Relaxed structures from a DFT study of Zn on Ga's site at the Ga core of the 90° Shockley partial in GaP (F-43m)

They can include metastable forms and reference structures, such as a clean host or a free molecule. Learned potentials proposed many of the starting structures, and made any amorphous part.

The defect in the dipole's cell (Ga287P288Zn, charge -1), relaxed in r2SCAN:
576
Lattice="18.8726 -18.9398 0.0166 21.1277 18.9398 -0.0294 0 0 15.4207" pbc="T T T"
Ga 21.849 -15.376 0.014
P 21.751 -13.022 0.008
P 10.556 -9.855 0.023
P 26.157 -6.72 0
Ga 28.371 -5.967 0.02
Ga 8.268 -5.874 0.015
P 21.897 -3.553 -0.002
P 28.437 -3.597 0.016
P 34.831 -3.646 -0.008
P 8.177 -3.515 0.012
Ga 3.655 -2.751 0.013
Ga 17.502 -2.752 0
P 17.837 -0.401 0.003
Ga 1.048 0.404 0.014
Ga 7.593 0.392 0.048
P 34.079 2.718 0.003
P 20.338 2.762 -0.003
P 13.815 2.886 -0.009
Ga 16.006 3.607 0
Ga 22.576 3.564 -0.006
Ga 36.308 3.572 -0.014
P 22.683 5.925 -0.002
P 29.43 5.867 0.034
P 16.074 5.951 0.006
Ga 18.279 6.723 -0.002
Ga 24.923 6.707 0.003
Ga 31.677 6.692 0
P 11.669 9.048 -0.011
P 18.296 9.076 0.002
P 24.955 9.073 -0.001
Ga 13.875 9.811 0.026
Ga 20.504 9.87 -0.006
Ga 27.192 9.868 0.01
P 20.463 12.231 -0.01
P 27.165 12.237 -0.006
Ga 16.046 12.945 -0.006
Ga 22.678 13.024 -0.013
P 22.564 15.383 -0.023
Ga 18.121 16.154 -0.022
P 3.295 -0.399 0.066
Ga 29.414 3.478 0.089
P 13.85 12.158 0.068
Ga 30.656 -2.895 0.224
Ga 13.393 0.585 0.231
P 31.26 -0.6 0.75
Ga 11.167 0.582 1.291
P 33.326 -0.598 1.642
P 11.775 -3.428 1.788
P 10.556 2.828 1.823
P 16.323 -16.166 1.934
Ga 18.545 -15.363 1.937
P 18.43 -13.008 1.934
P 25.043 -12.984 1.913
Ga 13.919 -12.247 1.937
Ga 20.652 -12.222 1.932
P 13.913 -9.863 1.932
P 20.613 -9.863 1.934
P 27.223 -9.863 1.916
Ga 16.166 -9.071 1.929
Ga 22.827 -9.076 1.928
Ga 29.44 -9.144 1.929
P 29.43 -6.807 1.935
P 16.2 -6.696 1.939
P 22.855 -6.715 1.927
P 9.452 -6.628 1.938
Ga 18.452 -5.921 1.926
Ga 25.07 -5.944 1.925
Ga 11.717 -5.815 1.873
P 18.574 -3.55 1.938
P 25.166 -3.578 1.921
P 4.823 -3.528 1.947
Ga 33.748 -2.92 1.933
Ga 20.821 -2.753 1.923
Ga 27.377 -2.826 1.936
Ga 14.131 -2.7 1.902
P 27.706 -0.463 1.867
P 21.148 -0.396 1.906
Ga 23.409 0.405 1.857
Ga 37.752 0.417 1.893
P 4.074 2.759 1.922
P 17.044 2.763 1.928
P 23.698 2.76 1.911
Ga 32.839 3.44 1.931
Ga 25.977 3.524 1.919
Ga 6.243 3.609 1.889
Ga 19.257 3.558 1.927
Ga 12.718 3.668 1.897
P 32.794 5.842 1.919
P 19.361 5.92 1.927
P 26.054 5.899 1.925
P 12.765 5.996 1.924
Ga 8.369 6.737 1.873
Ga 14.979 6.716 1.933
Ga 21.579 6.718 1.926
P 14.985 9.06 1.949
P 21.613 9.082 1.925
P 28.334 9.069 1.939
Ga 17.187 9.846 1.931
Ga 23.838 9.876 1.925
P 17.147 12.2 1.931
P 23.81 12.242 1.919
Ga 19.344 13.005 1.919
Ga 26.041 13.048 1.923
P 19.231 15.364 1.906
Ga 21.424 16.173 1.903
P 21.103 18.532 1.905
Ga 9.44 -9.024 1.953
Ga 31.625 -6.058 2.039
Ga 7.059 -2.683 1.978
P 14.641 -0.382 1.977
Ga 4.448 0.406 1.979
Ga 16.837 0.398 1.953
Ga 28.31 6.678 1.965
P 6.734 -0.33 2.098
P 30.489 2.656 2.067
P 31.586 -3.718 2.172
Ga 29.857 0.367 2.377
P 11.319 -0.349 3.52
Ga 26.6 0.384 3.746
Ga 34.298 0.392 3.716
Ga 26.117 -9.117 3.847
P 12.818 -6.631 3.834
Ga 24.116 -2.771 3.846
Ga 10.761 -2.643 3.768
P 24.394 -0.41 3.82
P 36.593 -0.411 3.76
Ga 1.07 0.407 3.84
P 34.051 2.74 3.837
P 13.746 2.765 3.813
P 7.284 2.885 3.837
Ga 15.952 3.546 3.849
Ga 22.59 3.558 3.842
Ga 36.302 3.559 3.825
Ga 9.481 3.653 3.768
P 22.696 5.926 3.848
P 9.47 5.993 3.794
Ga 11.673 6.742 3.849
Ga 24.935 6.716 3.85
P 24.975 9.091 3.848
P 20.455 12.218 3.847
P 27.219 12.293 3.846
Ga 22.669 13.014 3.843
P 22.55 15.372 3.833
Ga 18.121 16.173 3.825
P 19.65 -16.173 3.864
Ga 21.858 -15.377 3.867
P 15.071 -13.019 3.862
P 21.747 -13.023 3.861
Ga 17.31 -12.225 3.861
Ga 23.951 -12.231 3.855
P 10.561 -9.863 3.873
P 17.28 -9.862 3.86
P 23.911 -9.879 3.855
Ga 19.516 -9.08 3.859
Ga 12.8 -9.024 3.854
P 26.116 -6.775 3.854
P 19.548 -6.714 3.858
Ga 28.334 -6.093 3.862
Ga 15.09 -5.876 3.866
Ga 21.773 -5.924 3.855
Ga 8.34 -5.769 3.872
P 28.329 -3.771 3.851
P 21.893 -3.558 3.85
P 34.838 -3.619 3.877
P 15.184 -3.504 3.874
P 8.359 -3.357 3.874
Ga 3.633 -2.763 3.864
Ga 17.477 -2.742 3.864
P 3.296 -0.407 3.862
P 17.833 -0.391 3.913
Ga 13.531 0.385 3.886
Ga 20.086 0.402 3.865
P 27.074 2.715 3.871
P 20.35 2.762 3.85
P 16.046 5.908 3.859
P 29.426 5.861 3.919
Ga 18.256 6.695 3.854
Ga 31.681 6.682 3.856
P 11.668 9.078 3.856
P 18.284 9.054 3.855
Ga 13.886 9.802 3.885
Ga 20.493 9.857 3.852
Ga 27.216 9.905 3.858
P 13.868 12.14 3.925
Ga 16.046 12.962 3.865
Ga 29.4 3.472 3.985
Ga 30.443 -2.923 4.102
Ga 7.729 0.579 4.098
P 29.877 -0.614 4.646
Ga 9.948 0.574 5.163
P 27.802 -0.607 5.513
P 33.419 -0.463 5.691
Ga 37.727 0.407 5.7
P 10.523 2.821 5.68
Ga 12.725 3.573 5.748
Ga 8.373 6.729 5.737
P 21.115 18.543 5.733
P 16.302 -16.173 5.785
Ga 18.532 -15.374 5.791
P 18.422 -13.016 5.794
P 25.042 -12.984 5.795
Ga 13.952 -12.21 5.792
Ga 20.646 -12.23 5.792
P 20.606 -9.87 5.787
P 27.225 -9.864 5.774
P 13.929 -9.838 5.779
Ga 16.179 -9.062 5.794
Ga 22.82 -9.085 5.783
Ga 29.436 -9.123 5.801
Ga 9.44 -9.028 5.799
P 29.43 -6.784 5.811
P 16.212 -6.696 5.782
P 22.844 -6.726 5.786
P 9.451 -6.633 5.798
Ga 25.057 -5.969 5.784
Ga 18.46 -5.921 5.793
Ga 11.713 -5.818 5.781
P 4.8 -3.554 5.785
P 18.584 -3.555 5.781
P 25.133 -3.612 5.782
P 11.763 -3.426 5.778
Ga 27.34 -2.917 5.761
Ga 20.829 -2.758 5.782
Ga 33.729 -2.829 5.789
Ga 7.021 -2.698 5.783
Ga 14.089 -2.68 5.824
P 21.158 -0.402 5.786
Ga 4.292 0.397 5.819
Ga 16.685 0.405 5.832
Ga 23.386 0.415 5.766
P 4.068 2.762 5.781
P 17.024 2.76 5.781
P 23.682 2.769 5.778
Ga 19.251 3.547 5.774
Ga 32.921 3.547 5.804
Ga 6.246 3.609 5.786
Ga 25.945 3.552 5.774
P 12.753 5.93 5.763
P 19.357 5.913 5.78
P 26.043 5.918 5.784
P 32.844 5.913 5.781
Ga 14.962 6.693 5.789
Ga 21.578 6.708 5.775
Ga 28.296 6.702 5.82
P 14.979 9.043 5.809
P 21.61 9.072 5.777
P 28.328 9.084 5.792
Ga 17.184 9.83 5.783
Ga 23.836 9.863 5.776
P 17.153 12.183 5.782
P 23.802 12.227 5.77
Ga 19.344 13.009 5.772
Ga 26.03 13.029 5.768
P 19.23 15.373 5.757
Ga 21.426 16.18 5.759
Ga 31.633 -6.046 5.865
P 31.603 -3.703 5.95
P 6.48 -0.385 5.856
P 14.391 -0.325 5.941
P 30.685 2.705 5.927
Ga 31.282 0.41 6.231
P 9.796 -0.375 7.372
Ga 10.406 -2.667 7.617
P 24.547 -0.409 7.632
Ga 26.849 0.387 7.584
Ga 34.533 0.377 7.572
Ga 9.495 3.625 7.624
P 19.64 -16.174 7.721
Ga 21.849 -15.377 7.719
P 15.075 -13.008 7.722
P 21.751 -13.022 7.716
Ga 17.313 -12.212 7.729
Ga 23.943 -12.19 7.709
P 10.556 -9.855 7.729
P 17.282 -9.85 7.726
P 23.928 -9.84 7.709
Ga 19.53 -9.086 7.737
Ga 26.138 -9.078 7.699
Ga 12.802 -9.05 7.711
P 12.846 -6.672 7.688
P 19.544 -6.712 7.724
P 26.157 -6.72 7.713
Ga 28.371 -5.967 7.731
Ga 8.268 -5.875 7.726
Ga 15.113 -5.905 7.72
Ga 21.769 -5.925 7.721
P 21.897 -3.553 7.713
P 28.437 -3.597 7.726
P 34.831 -3.646 7.702
P 8.177 -3.515 7.723
P 15.232 -3.541 7.706
Ga 3.655 -2.751 7.724
Ga 17.502 -2.752 7.711
Ga 24.124 -2.76 7.705
P 17.837 -0.401 7.708
P 36.737 -0.419 7.659
Ga 1.048 0.404 7.725
Ga 20.067 0.405 7.694
P 27.11 2.735 7.676
P 34.079 2.718 7.714
P 7.334 2.774 7.694
P 20.338 2.762 7.706
P 13.815 2.886 7.702
Ga 16.006 3.608 7.71
Ga 22.576 3.564 7.703
Ga 36.308 3.572 7.7
P 22.683 5.925 7.708
P 29.43 5.867 7.743
P 9.463 5.966 7.66
P 16.074 5.951 7.716
Ga 11.672 6.709 7.688
Ga 18.278 6.723 7.709
Ga 24.923 6.707 7.713
Ga 31.677 6.692 7.71
P 11.668 9.048 7.701
P 18.296 9.076 7.713
P 24.955 9.073 7.709
Ga 13.875 9.811 7.737
Ga 20.505 9.87 7.705
Ga 27.192 9.868 7.72
P 20.463 12.231 7.701
P 27.165 12.237 7.704
Ga 16.046 12.945 7.704
Ga 22.678 13.024 7.698
P 22.565 15.383 7.688
Ga 18.121 16.154 7.689
P 3.295 -0.399 7.777
Ga 7.593 0.391 7.759
Ga 29.414 3.478 7.799
P 13.85 12.158 7.779
Ga 30.656 -2.895 7.935
Ga 13.393 0.585 7.942
P 31.26 -0.601 8.459
Ga 11.167 0.583 9.002
P 33.326 -0.599 9.351
P 11.777 -3.428 9.498
P 10.555 2.828 9.535
P 16.323 -16.166 9.646
Ga 18.543 -15.354 9.65
P 25.039 -12.981 9.624
Ga 20.653 -12.195 9.635
P 13.904 -9.864 9.639
P 27.217 -9.862 9.627
Ga 22.801 -9.086 9.632
Ga 29.435 -9.144 9.639
P 29.429 -6.808 9.646
P 22.852 -6.719 9.646
P 9.453 -6.629 9.649
Ga 25.061 -5.946 9.638
Ga 11.718 -5.816 9.585
P 25.166 -3.579 9.633
P 18.572 -3.542 9.644
Ga 33.748 -2.921 9.643
Ga 27.376 -2.826 9.647
Ga 14.133 -2.7 9.615
Ga 20.819 -2.75 9.638
P 27.706 -0.463 9.578
P 21.148 -0.393 9.616
Ga 23.409 0.406 9.568
Ga 37.752 0.418 9.603
P 4.07 2.764 9.632
P 17.045 2.762 9.637
P 23.699 2.761 9.62
Ga 32.837 3.439 9.642
Ga 25.977 3.525 9.629
Ga 6.24 3.612 9.599
Ga 19.257 3.557 9.637
Ga 12.717 3.668 9.608
P 32.791 5.84 9.629
P 19.361 5.919 9.637
P 26.055 5.899 9.635
P 12.764 5.996 9.635
Ga 8.364 6.739 9.583
Ga 14.978 6.716 9.644
Ga 21.58 6.718 9.636
P 21.613 9.082 9.635
P 28.334 9.069 9.648
Ga 17.186 9.845 9.642
Ga 23.839 9.876 9.635
P 17.147 12.2 9.642
P 23.81 12.242 9.629
Ga 19.344 13.005 9.63
Ga 26.041 13.049 9.634
P 19.231 15.364 9.617
Ga 21.424 16.173 9.614
P 21.103 18.533 9.616
P 18.432 -13.003 9.652
Ga 13.915 -12.247 9.653
P 20.607 -9.861 9.653
Ga 16.163 -9.083 9.674
Ga 9.441 -9.024 9.662
P 16.206 -6.701 9.653
Ga 31.623 -6.059 9.75
Ga 18.462 -5.915 9.672
P 4.823 -3.527 9.658
Ga 7.059 -2.682 9.689
P 14.642 -0.382 9.687
Ga 4.446 0.411 9.689
Ga 16.839 0.397 9.662
Ga 28.31 6.678 9.675
P 14.985 9.059 9.66
P 6.732 -0.328 9.809
P 30.488 2.656 9.777
P 31.585 -3.719 9.883
Ga 29.857 0.366 10.087
P 11.32 -0.349 11.231
Ga 34.296 0.389 11.426
P 12.819 -6.633 11.544
Ga 10.762 -2.643 11.478
P 24.397 -0.406 11.53
P 36.592 -0.412 11.47
Ga 26.601 0.386 11.457
P 34.046 2.735 11.547
P 13.746 2.764 11.524
P 7.281 2.888 11.547
Ga 36.296 3.556 11.536
Ga 9.478 3.655 11.479
P 9.466 5.995 11.505
P 22.55 15.373 11.543
Ga 18.121 16.173 11.536
P 19.649 -16.171 11.574
Ga 21.854 -15.364 11.578
P 15.064 -13.028 11.572
P 21.738 -13.014 11.571
Ga 17.293 -12.198 11.572
Ga 23.94 -12.224 11.565
P 10.558 -9.864 11.583
P 17.286 -9.86 11.57
P 23.899 -9.874 11.565
Zn 19.506 -9.077 11.569
Ga 26.103 -9.118 11.558
Ga 12.798 -9.027 11.564
P 26.114 -6.775 11.565
P 19.552 -6.724 11.568
Ga 28.33 -6.094 11.572
Ga 15.095 -5.88 11.576
Ga 21.742 -5.918 11.564
Ga 8.341 -5.769 11.582
P 28.328 -3.771 11.561
P 21.899 -3.552 11.561
P 34.837 -3.619 11.587
P 15.186 -3.505 11.584
P 8.359 -3.356 11.585
Ga 3.633 -2.76 11.575
Ga 24.116 -2.766 11.556
Ga 17.48 -2.74 11.574
P 3.296 -0.404 11.572
P 17.833 -0.388 11.623
Ga 1.07 0.412 11.55
Ga 13.532 0.384 11.597
Ga 20.087 0.403 11.575
P 27.075 2.717 11.582
P 20.351 2.763 11.56
Ga 15.953 3.544 11.559
Ga 22.59 3.559 11.553
P 16.046 5.907 11.569
P 22.696 5.927 11.558
P 29.425 5.861 11.629
Ga 11.669 6.742 11.56
Ga 18.257 6.695 11.564
Ga 24.936 6.717 11.56
Ga 31.679 6.681 11.566
P 11.664 9.078 11.567
P 18.284 9.054 11.565
P 24.976 9.092 11.559
Ga 13.883 9.802 11.595
Ga 20.494 9.857 11.562
Ga 27.218 9.905 11.568
P 13.867 12.139 11.636
P 20.455 12.218 11.557
P 27.22 12.293 11.557
Ga 16.046 12.962 11.575
Ga 22.669 13.014 11.554
Ga 29.399 3.472 11.695
Ga 30.442 -2.924 11.813
Ga 7.728 0.581 11.808
P 29.877 -0.615 12.356
Ga 9.948 0.574 12.872
P 27.802 -0.607 13.223
P 33.418 -0.465 13.402
Ga 37.727 0.407 13.41
P 10.522 2.821 13.389
Ga 8.368 6.731 13.448
P 21.115 18.543 13.443
P 16.302 -16.174 13.494
Ga 18.53 -15.365 13.499
P 18.423 -13.011 13.496
P 25.037 -12.981 13.504
Ga 13.948 -12.209 13.497
Ga 20.646 -12.203 13.508
P 20.599 -9.868 13.488
P 27.219 -9.863 13.485
P 13.921 -9.839 13.493
Ga 16.176 -9.074 13.47
Ga 22.793 -9.095 13.498
Ga 29.431 -9.123 13.512
Ga 9.441 -9.028 13.511
P 29.428 -6.784 13.52
P 16.218 -6.7 13.489
P 22.839 -6.729 13.488
P 9.451 -6.633 13.508
Ga 25.049 -5.971 13.492
Ga 18.471 -5.914 13.467
Ga 11.714 -5.819 13.489
P 4.8 -3.553 13.495
P 25.133 -3.613 13.491
P 18.582 -3.547 13.495
P 11.764 -3.427 13.488
Ga 27.339 -2.917 13.471
Ga 20.827 -2.754 13.487
Ga 33.729 -2.831 13.5
Ga 7.021 -2.696 13.493
Ga 14.091 -2.68 13.532
P 21.159 -0.399 13.497
Ga 4.291 0.402 13.53
Ga 16.687 0.404 13.543
Ga 23.386 0.417 13.476
P 4.064 2.767 13.492
P 17.025 2.759 13.492
P 23.682 2.77 13.489
Ga 19.251 3.547 13.485
Ga 32.918 3.546 13.514
Ga 6.243 3.613 13.497
Ga 12.724 3.573 13.458
Ga 25.945 3.553 13.484
P 12.753 5.93 13.473
P 19.357 5.913 13.49
P 26.044 5.919 13.495
P 32.841 5.911 13.492
Ga 14.961 6.692 13.499
Ga 21.579 6.708 13.486
Ga 28.297 6.702 13.53
P 14.979 9.042 13.518
P 21.611 9.072 13.487
P 28.329 9.084 13.504
Ga 17.184 9.829 13.493
Ga 23.837 9.864 13.486
P 17.153 12.182 13.492
P 23.802 12.228 13.48
Ga 19.344 13.009 13.482
Ga 26.03 13.029 13.478
P 19.23 15.373 13.468
Ga 21.426 16.181 13.469
Ga 31.632 -6.047 13.575
P 6.479 -0.383 13.566
P 30.683 2.704 13.638
P 31.602 -3.704 13.66
P 14.392 -0.326 13.652
Ga 31.282 0.409 13.941
P 9.795 -0.375 15.081
Ga 10.406 -2.667 15.326
P 24.547 -0.409 15.342
Ga 26.849 0.387 15.293
Ga 34.533 0.377 15.282
Ga 9.495 3.625 15.333
P 19.64 -16.174 15.428
P 15.075 -13.008 15.429
Ga 17.313 -12.212 15.424
Ga 23.943 -12.189 15.422
P 17.283 -9.85 15.421
P 23.927 -9.84 15.421
Ga 19.531 -9.086 15.407
Ga 26.137 -9.078 15.415
Ga 12.802 -9.05 15.419
P 12.846 -6.672 15.398
P 19.544 -6.712 15.419
Ga 15.113 -5.905 15.413
Ga 21.769 -5.925 15.416
P 15.232 -3.541 15.417
Ga 24.124 -2.76 15.412
P 36.737 -0.419 15.369
Ga 20.067 0.405 15.405
P 27.11 2.735 15.387
P 7.334 2.775 15.402
P 9.463 5.967 15.369
Ga 11.672 6.709 15.398
